Relaxed structures from a DFT study of Ga on As's site at the Ga core of the 30° Shockley partial in GaAs (F-43m)

They can include metastable forms and reference structures, such as a clean host or a free molecule. Learned potentials proposed many of the starting structures, and made any amorphous part.

The defect in the dipole's cell (As287Ga289), relaxed in r2SCAN:
576
Lattice="21.4436 -19.6645 0.9696 20.3312 19.6645 -0.8532 0 0 16.0337" pbc="T T T"
As 12.494 9.413 -0.36
As 17.188 6.134 -0.183
As 24.13 6.114 -0.153
Ga 26.436 6.922 -0.21
As 19.487 9.395 -0.161
As 26.435 9.369 -0.188
Ga 28.762 10.132 -0.216
Ga 14.828 10.224 -0.231
As 14.853 12.687 -0.204
Ga 17.252 3.682 -0.119
Ga 19.509 6.942 -0.149
Ga 21.806 10.204 -0.149
As 21.806 12.659 -0.116
Ga 17.187 13.493 -0.13
Ga 24.118 13.469 -0.136
As 24.139 15.925 -0.067
As 17.25 15.949 -0.046
Ga 19.582 16.78 -0.016
As 12.965 -0.465 0.146
Ga 15.208 0.41 0.054
Ga 26.858 -2.858 0.23
Ga 12.985 -2.929 0.295
As 31.641 -3.577 0.385
Ga 10.734 -6.328 0.486
Ga 31.623 -6.061 0.491
As 10.757 -3.915 0.487
As 8.411 -7.075 0.636
Ga 6.104 -2.914 0.733
Ga 33.995 -2.798 0.852
As 6.141 -0.437 0.869
Ga 3.905 0.438 0.972
As 41.222 -0.421 1.101
Ga 38.932 0.419 1.158
As 4.222 2.882 1.205
As 34.164 -0.349 1.275
Ga 6.582 3.685 1.27
As 6.641 6.144 1.371
Ga 34.512 3.784 1.479
As 34.582 6.214 1.526
As 32.209 2.996 1.56
Ga 8.984 6.933 1.558
Ga 11.329 10.262 1.617
As 11.423 2.805 1.685
As 13.685 6.132 1.721
Ga 29.935 6.723 1.663
As 9.583 -0.634 1.773
Ga 13.737 3.674 1.798
Ga 27.613 3.659 1.811
As 27.581 6.102 1.786
Ga 16.012 6.949 1.806
As 29.944 9.257 1.781
As 15.999 9.406 1.785
As 22.962 9.384 1.85
Ga 18.326 10.216 1.841
Ga 25.276 10.187 1.823
As 25.268 12.64 1.846
As 30.032 -0.401 1.936
As 25.333 2.834 1.893
As 18.422 2.855 1.909
Ga 20.734 3.669 1.917
As 20.672 6.122 1.863
Ga 22.986 6.931 1.859
As 18.34 12.672 1.876
Ga 20.661 13.487 1.898
As 23.203 -0.429 2.043
Ga 25.501 0.39 1.997
As 20.711 15.943 1.98
Ga 23.028 16.771 1.965
As 16.27 -0.42 2.115
Ga 11.763 0.39 2.079
Ga 18.567 0.406 2.068
As 18.732 -16.782 2.2
Ga 21.045 -15.954 2.172
As 21.118 -13.5 2.249
As 21.04 -3.687 2.191
Ga 16.404 -2.874 2.22
Ga 23.35 -2.876 2.189
Ga 16.539 -12.663 2.291
Ga 23.436 -12.683 2.261
As 16.52 -10.214 2.339
As 23.458 -10.226 2.29
Ga 18.823 -9.402 2.291
Ga 25.781 -9.412 2.333
As 18.796 -6.95 2.277
As 25.771 -6.955 2.306
Ga 21.105 -6.139 2.258
As 14.112 -3.718 2.313
As 28.051 -3.673 2.28
Ga 30.371 -2.816 2.312
Ga 32.155 0.674 2.338
Ga 14.154 -6.176 2.361
Ga 28.095 -6.13 2.375
Ga 9.558 -3.024 2.417
As 30.452 -10.253 2.484
Ga 11.89 -9.487 2.501
As 11.861 -7.034 2.508
As 32.793 -6.923 2.533
Ga 7.245 -6.228 2.634
As 7.255 -3.778 2.681
Ga 35.132 -6.133 2.757
As 35.184 -3.668 2.843
Ga 7.496 0.407 2.754
Ga 37.544 -2.879 2.935
As 2.833 -0.428 2.98
Ga 0.55 0.422 3.037
As 37.782 -0.426 3.146
Ga 35.504 0.394 3.243
As 7.796 2.823 3.262
As 35.613 2.88 3.442
Ga 30.948 3.815 3.476
Ga 33.4 6.994 3.539
Ga 10.168 3.586 3.611
As 10.164 6.073 3.594
As 12.495 9.411 3.648
Ga 12.491 6.935 3.699
As 28.757 2.841 3.811
As 14.92 2.852 3.846
As 17.183 6.127 3.826
Ga 31.137 6.345 3.799
Ga 26.468 6.931 3.824
As 19.489 9.394 3.846
As 26.44 9.383 3.812
Ga 14.826 10.228 3.775
Ga 28.763 10.169 3.753
As 14.846 12.693 3.802
As 21.904 2.853 3.931
Ga 17.245 3.672 3.894
Ga 24.204 3.67 3.905
As 24.155 6.121 3.858
Ga 19.506 6.939 3.86
Ga 21.808 10.207 3.857
As 21.818 12.664 3.889
Ga 17.18 13.495 3.881
Ga 24.134 13.479 3.866
As 24.183 15.94 3.936
Ga 22.053 0.404 4.039
Ga 28.889 0.358 3.962
As 17.234 15.951 3.971
Ga 19.563 16.778 3.996
As 19.761 -0.415 4.063
As 26.603 -0.43 4.051
Ga 15.051 0.407 4.089
As 22.186 -16.781 4.171
Ga 24.516 -15.953 4.185
Ga 17.581 -15.947 4.221
As 17.581 -3.682 4.221
As 24.527 -3.694 4.219
Ga 19.881 -2.864 4.186
As 12.728 -0.443 4.202
As 17.656 -13.491 4.297
As 24.592 -13.497 4.269
Ga 19.964 -12.679 4.263
Ga 26.922 -12.683 4.333
As 19.976 -10.223 4.294
Ga 22.29 -9.409 4.291
As 22.27 -6.955 4.272
As 15.346 -6.947 4.349
Ga 17.645 -6.13 4.283
Ga 24.589 -6.146 4.295
Ga 12.939 -2.893 4.305
Ga 26.844 -2.87 4.251
As 26.956 -10.22 4.352
Ga 15.382 -9.389 4.361
As 29.3 -6.925 4.407
As 31.655 -3.568 4.391
As 13.108 -10.228 4.46
Ga 29.288 -9.401 4.46
Ga 10.676 -6.163 4.497
Ga 31.629 -6.057 4.499
As 10.639 -3.68 4.508
As 8.396 -7.035 4.615
Ga 6.173 -2.914 4.73
Ga 34.021 -2.8 4.844
As 6.418 -0.447 4.823
Ga 32.218 0.769 4.821
Ga 4.093 0.412 4.942
As 41.152 -0.422 5.129
Ga 38.866 0.424 5.198
As 4.251 2.87 5.202
As 34.332 -0.363 5.266
Ga 6.598 3.675 5.263
As 6.652 6.138 5.366
As 32.172 3.162 5.543
Ga 34.51 3.817 5.451
As 34.585 6.243 5.54
Ga 8.989 6.933 5.558
Ga 11.33 10.264 5.623
As 11.382 2.783 5.716
As 13.674 6.116 5.734
Ga 29.907 6.957 5.737
Ga 13.718 3.651 5.815
Ga 27.645 3.706 5.831
As 27.597 6.151 5.842
Ga 16.005 6.94 5.813
As 15.996 9.4 5.789
As 29.892 9.418 5.766
Ga 18.325 10.211 5.846
Ga 25.275 10.186 5.825
As 30.243 -0.304 5.931
As 18.429 2.858 5.915
As 25.359 2.855 5.915
Ga 20.738 3.671 5.925
As 20.673 6.123 5.869
Ga 22.987 6.931 5.862
As 22.961 9.383 5.857
As 25.261 12.637 5.858
As 18.343 12.668 5.878
Ga 20.665 13.486 5.9
Ga 18.587 0.409 6.041
Ga 25.469 0.405 6.045
As 20.719 15.942 5.976
Ga 23.036 16.777 5.956
As 16.297 -0.422 6.062
As 23.183 -0.422 6.073
As 18.715 -16.778 6.211
Ga 21.034 -15.951 6.184
As 21.04 -3.684 6.206
Ga 16.409 -2.874 6.214
Ga 23.35 -2.871 6.204
As 21.114 -13.496 6.261
Ga 23.432 -12.674 6.272
Ga 16.545 -12.648 6.332
As 23.461 -10.217 6.299
Ga 18.831 -9.395 6.309
Ga 25.786 -9.401 6.344
As 18.797 -6.945 6.292
As 25.784 -6.94 6.315
Ga 21.106 -6.135 6.272
As 14.118 -3.712 6.292
As 28.084 -3.639 6.286
Ga 30.412 -2.753 6.312
Ga 11.622 0.38 6.275
As 16.53 -10.202 6.357
Ga 11.879 -9.461 6.447
As 11.869 -7.016 6.448
Ga 14.163 -6.166 6.353
Ga 28.113 -6.107 6.384
As 30.454 -10.254 6.489
As 32.791 -6.923 6.542
Ga 7.237 -6.235 6.642
Ga 9.524 -3.02 6.631
As 7.229 -3.791 6.721
Ga 35.128 -6.127 6.766
As 35.171 -3.661 6.86
As 2.872 -0.42 6.917
Ga 37.527 -2.866 6.953
Ga 0.583 0.421 6.991
Ga 7.351 0.429 6.953
As 37.699 -0.406 7.193
As 9.515 -0.624 7.259
Ga 35.406 0.465 7.321
As 7.758 2.85 7.29
As 35.577 2.921 7.451
Ga 10.146 3.604 7.632
As 10.156 6.084 7.605
Ga 33.376 6.999 7.561
Ga 31.06 3.788 7.657
As 31.059 6.222 7.74
Ga 12.488 6.938 7.707
As 12.495 9.413 7.654
As 28.803 2.9 7.829
As 17.189 6.136 7.833
Ga 26.427 6.933 7.833
As 26.426 9.386 7.825
Ga 14.829 10.226 7.779
Ga 28.724 10.227 7.758
As 14.853 12.689 7.802
Ga 28.985 0.458 7.901
As 14.942 2.853 7.853
As 21.901 2.851 7.943
Ga 17.253 3.685 7.898
Ga 24.203 3.671 7.916
As 24.125 6.122 7.879
Ga 19.51 6.944 7.866
As 19.487 9.397 7.855
Ga 21.806 10.205 7.864
As 21.807 12.66 7.899
Ga 17.188 13.494 7.883
Ga 24.119 13.471 7.874
As 24.139 15.926 7.947
As 26.691 -0.402 8.028
As 17.252 15.95 7.966
Ga 19.585 16.779 7.998
As 19.716 -0.416 8.082
Ga 15.21 0.414 8.072
Ga 22.017 0.4 8.061
As 22.195 -16.783 8.168
Ga 24.525 -15.956 8.182
Ga 17.57 -15.948 8.231
As 17.56 -3.685 8.232
As 24.543 -3.68 8.225
Ga 19.864 -2.866 8.196
As 12.967 -0.458 8.162
As 17.668 -13.495 8.318
As 24.597 -13.5 8.269
Ga 19.973 -12.679 8.281
Ga 26.929 -12.694 8.335
As 19.984 -10.222 8.306
Ga 22.296 -9.406 8.303
As 22.279 -6.951 8.281
Ga 17.623 -6.138 8.294
Ga 24.597 -6.135 8.303
Ga 12.987 -2.92 8.31
Ga 26.86 -2.85 8.251
As 26.958 -10.229 8.358
Ga 15.345 -9.41 8.365
As 15.317 -6.958 8.359
As 29.298 -6.93 8.416
As 31.647 -3.573 8.404
As 13.036 -10.217 8.457
Ga 29.288 -9.406 8.466
Ga 10.733 -6.312 8.496
Ga 31.624 -6.058 8.506
As 10.759 -3.902 8.502
As 8.393 -7.005 8.634
Ga 6.103 -2.912 8.743
Ga 34.005 -2.799 8.869
As 6.141 -0.435 8.882
Ga 3.904 0.438 8.987
As 41.223 -0.422 9.114
Ga 38.933 0.416 9.17
As 4.222 2.881 9.22
As 34.171 -0.36 9.283
Ga 6.583 3.684 9.286
As 6.643 6.142 9.386
Ga 34.486 3.757 9.505
As 34.534 6.195 9.546
As 32.19 2.983 9.64
Ga 8.985 6.932 9.573
Ga 11.329 10.26 9.632
As 11.423 2.808 9.701
As 13.685 6.134 9.737
Ga 29.902 7.011 9.73
As 29.89 9.445 9.743
As 9.583 -0.628 9.786
Ga 13.737 3.677 9.815
As 27.614 6.142 9.819
Ga 16.011 6.952 9.82
As 15.998 9.41 9.799
Ga 25.27 10.199 9.833
As 18.423 2.858 9.926
As 25.372 2.859 9.921
Ga 20.734 3.672 9.935
Ga 27.668 3.688 9.859
As 20.663 6.124 9.883
Ga 22.973 6.936 9.88
As 22.958 9.389 9.868
Ga 18.326 10.217 9.857
As 18.34 12.674 9.891
As 25.263 12.65 9.864
Ga 20.663 13.487 9.914
As 30.034 -0.406 9.95
Ga 25.512 0.408 10.022
As 20.712 15.943 9.996
Ga 23.03 16.77 9.981
As 16.272 -0.416 10.133
As 23.213 -0.418 10.062
Ga 11.763 0.394 10.095
Ga 18.568 0.409 10.086
As 18.725 -16.786 10.209
Ga 21.041 -15.957 10.185
As 21.043 -3.685 10.208
Ga 16.407 -2.869 10.237
Ga 23.354 -2.869 10.207
As 21.124 -13.503 10.271
Ga 16.508 -12.668 10.327
Ga 23.441 -12.685 10.281
As 23.459 -10.228 10.309
Ga 18.818 -9.405 10.31
As 18.793 -6.953 10.294
As 25.771 -6.956 10.323
Ga 21.104 -6.137 10.275
As 14.116 -3.706 10.33
As 28.051 -3.676 10.297
Ga 30.37 -2.816 10.329
As 16.51 -10.218 10.356
Ga 25.781 -9.413 10.351
Ga 14.158 -6.16 10.375
Ga 28.095 -6.131 10.393
Ga 9.558 -3.017 10.434
Ga 32.169 0.646 10.361
As 30.452 -10.255 10.5
Ga 11.88 -9.443 10.494
As 11.865 -7.001 10.523
As 32.794 -6.928 10.547
Ga 7.234 -6.202 10.651
As 7.252 -3.759 10.7
Ga 35.136 -6.144 10.769
Ga 7.494 0.404 10.771
As 35.193 -3.687 10.852
Ga 37.549 -2.886 10.951
As 2.835 -0.429 10.997
Ga 0.55 0.418 11.053
As 37.793 -0.434 11.158
Ga 35.512 0.371 11.25
As 7.794 2.821 11.28
As 35.621 2.858 11.454
Ga 10.167 3.585 11.628
As 10.164 6.072 11.611
Ga 33.388 6.989 11.573
Ga 31.082 3.841 11.655
As 31.06 6.254 11.704
Ga 12.49 6.935 11.716
As 12.494 9.41 11.665
As 28.837 2.862 11.841
As 17.177 6.129 11.843
Ga 26.455 6.945 11.824
As 26.432 9.396 11.829
Ga 14.826 10.226 11.793
Ga 28.736 10.224 11.766
As 14.846 12.689 11.821
As 14.918 2.854 11.862
As 21.906 2.854 11.947
Ga 17.242 3.674 11.909
Ga 24.207 3.672 11.919
As 24.148 6.125 11.876
Ga 19.498 6.942 11.878
As 19.488 9.397 11.865
Ga 21.808 10.21 11.877
As 21.818 12.667 11.909
Ga 17.18 13.492 11.899
Ga 24.134 13.482 11.887
Ga 28.909 0.384 11.979
As 17.235 15.947 11.99
As 24.183 15.941 11.957
Ga 19.565 16.775 12.014
As 19.76 -0.418 12.08
As 26.624 -0.42 12.066
Ga 15.05 0.409 12.106
Ga 22.053 0.403 12.056
As 22.185 -16.785 12.183
Ga 17.583 -15.961 12.235
Ga 24.516 -15.956 12.2
As 17.576 -3.692 12.237
As 24.53 -3.691 12.235
Ga 19.877 -2.87 12.202
As 12.728 -0.439 12.219
As 17.652 -13.504 12.31
As 24.598 -13.501 12.286
Ga 19.961 -12.683 12.278
Ga 26.926 -12.686 12.35
As 19.973 -10.226 12.311
Ga 22.289 -9.411 12.308
As 22.269 -6.956 12.289
Ga 17.633 -6.144 12.3
Ga 24.588 -6.144 12.311
Ga 12.939 -2.888 12.323
Ga 26.846 -2.864 12.265
As 26.957 -10.224 12.369
Ga 15.355 -9.415 12.373
As 15.33 -6.967 12.363
As 29.301 -6.931 12.423
As 31.661 -3.579 12.407
As 13.055 -10.242 12.463
Ga 29.289 -9.404 12.476
Ga 10.675 -6.15 12.516
Ga 31.63 -6.061 12.513
As 10.638 -3.669 12.527
As 8.386 -6.996 12.642
Ga 6.175 -2.919 12.759
As 6.419 -0.451 12.846
Ga 32.259 0.633 12.842
Ga 34.043 -2.842 12.862
Ga 4.093 0.409 12.961
As 41.155 -0.425 13.147
Ga 38.868 0.417 13.215
As 4.25 2.868 13.219
As 34.383 -0.43 13.278
Ga 6.597 3.673 13.28
As 6.652 6.136 13.384
Ga 34.52 3.755 13.478
As 34.55 6.192 13.55
As 32.24 2.959 13.587
Ga 8.989 6.931 13.576
Ga 11.329 10.261 13.641
As 11.38 2.782 13.734
Ga 29.899 6.994 13.713
Ga 13.716 3.65 13.833
Ga 27.659 3.678 13.827
As 13.671 6.115 13.752
As 27.611 6.132 13.818
Ga 16.002 6.94 13.832
As 15.994 9.4 13.809
As 29.898 9.426 13.756
Ga 25.278 10.189 13.848
As 30.243 -0.349 13.946
As 18.424 2.856 13.929
As 25.363 2.854 13.926
Ga 20.733 3.671 13.937
As 20.667 6.123 13.885
Ga 22.979 6.933 13.876
As 22.963 9.384 13.878
Ga 18.323 10.211 13.865
As 25.26 12.637 13.882
As 18.342 12.667 13.898
Ga 20.663 13.486 13.92
As 20.717 15.942 13.996
Ga 23.035 16.776 13.977
As 16.295 -0.424 14.078
As 23.185 -0.424 14.088
Ga 18.585 0.407 14.056
Ga 25.474 0.402 14.055
As 18.721 -16.786 14.225
Ga 21.038 -15.956 14.199
As 21.038 -3.688 14.222
Ga 16.408 -2.877 14.23
Ga 23.348 -2.874 14.219
As 21.119 -13.501 14.271
Ga 16.519 -12.667 14.329
Ga 23.435 -12.677 14.285
As 23.459 -10.221 14.315
Ga 18.818 -9.406 14.321
As 18.79 -6.954 14.308
As 25.779 -6.947 14.33
Ga 21.101 -6.141 14.288
As 14.117 -3.716 14.307
As 28.075 -3.658 14.3
Ga 30.398 -2.78 14.324
Ga 11.62 0.378 14.294
As 16.511 -10.219 14.369
Ga 25.783 -9.406 14.36
Ga 14.162 -6.169 14.37
Ga 28.106 -6.119 14.398
As 30.454 -10.256 14.507
Ga 11.886 -9.457 14.473
As 11.868 -7.014 14.465
As 32.79 -6.927 14.56
Ga 7.24 -6.251 14.687
Ga 9.524 -3.023 14.654
Ga 35.13 -6.141 14.792
As 7.231 -3.802 14.754
As 35.175 -3.681 14.89
As 2.872 -0.421 14.937
Ga 37.527 -2.873 14.973
Ga 0.582 0.421 15.011
Ga 7.351 0.427 14.974
As 37.706 -0.414 15.215
As 9.514 -0.628 15.28
Ga 35.412 0.453 15.338
As 7.757 2.849 15.309
As 35.608 2.908 15.476
Ga 31.08 3.708 15.592
As 10.155 6.084 15.624
As 31.096 6.146 15.639
Ga 33.4 6.982 15.583
Ga 10.145 3.603 15.651
Ga 12.486 6.938 15.726
As 28.803 2.882 15.835
Ga 28.99 0.442 15.905
As 14.94 2.85 15.869
Ga 24.191 3.663 15.919
As 26.692 -0.412 16.04
As 21.89 2.846 15.953
As 19.714 -0.419 16.097
Ga 22.014 0.395 16.073
As 22.195 -16.784 16.186
Ga 17.589 -15.953 16.25
Ga 24.525 -15.957 16.199
As 17.558 -3.689 16.248
As 24.54 -3.685 16.24
Ga 19.861 -2.87 16.212
As 17.671 -13.498 16.311
As 24.596 -13.501 16.285
Ga 19.974 -12.68 16.282
As 19.981 -10.224 16.318
Ga 22.294 -9.407 16.316
As 22.277 -6.953 16.296
Ga 17.62 -6.143 16.311
Ga 24.595 -6.139 16.317
Ga 26.928 -12.695 16.351
As 26.957 -10.23 16.374
Ga 15.344 -9.418 16.385
As 15.314 -6.966 16.375
As 29.296 -6.932 16.432
As 13.036 -10.233 16.476
Ga 29.287 -9.407 16.483
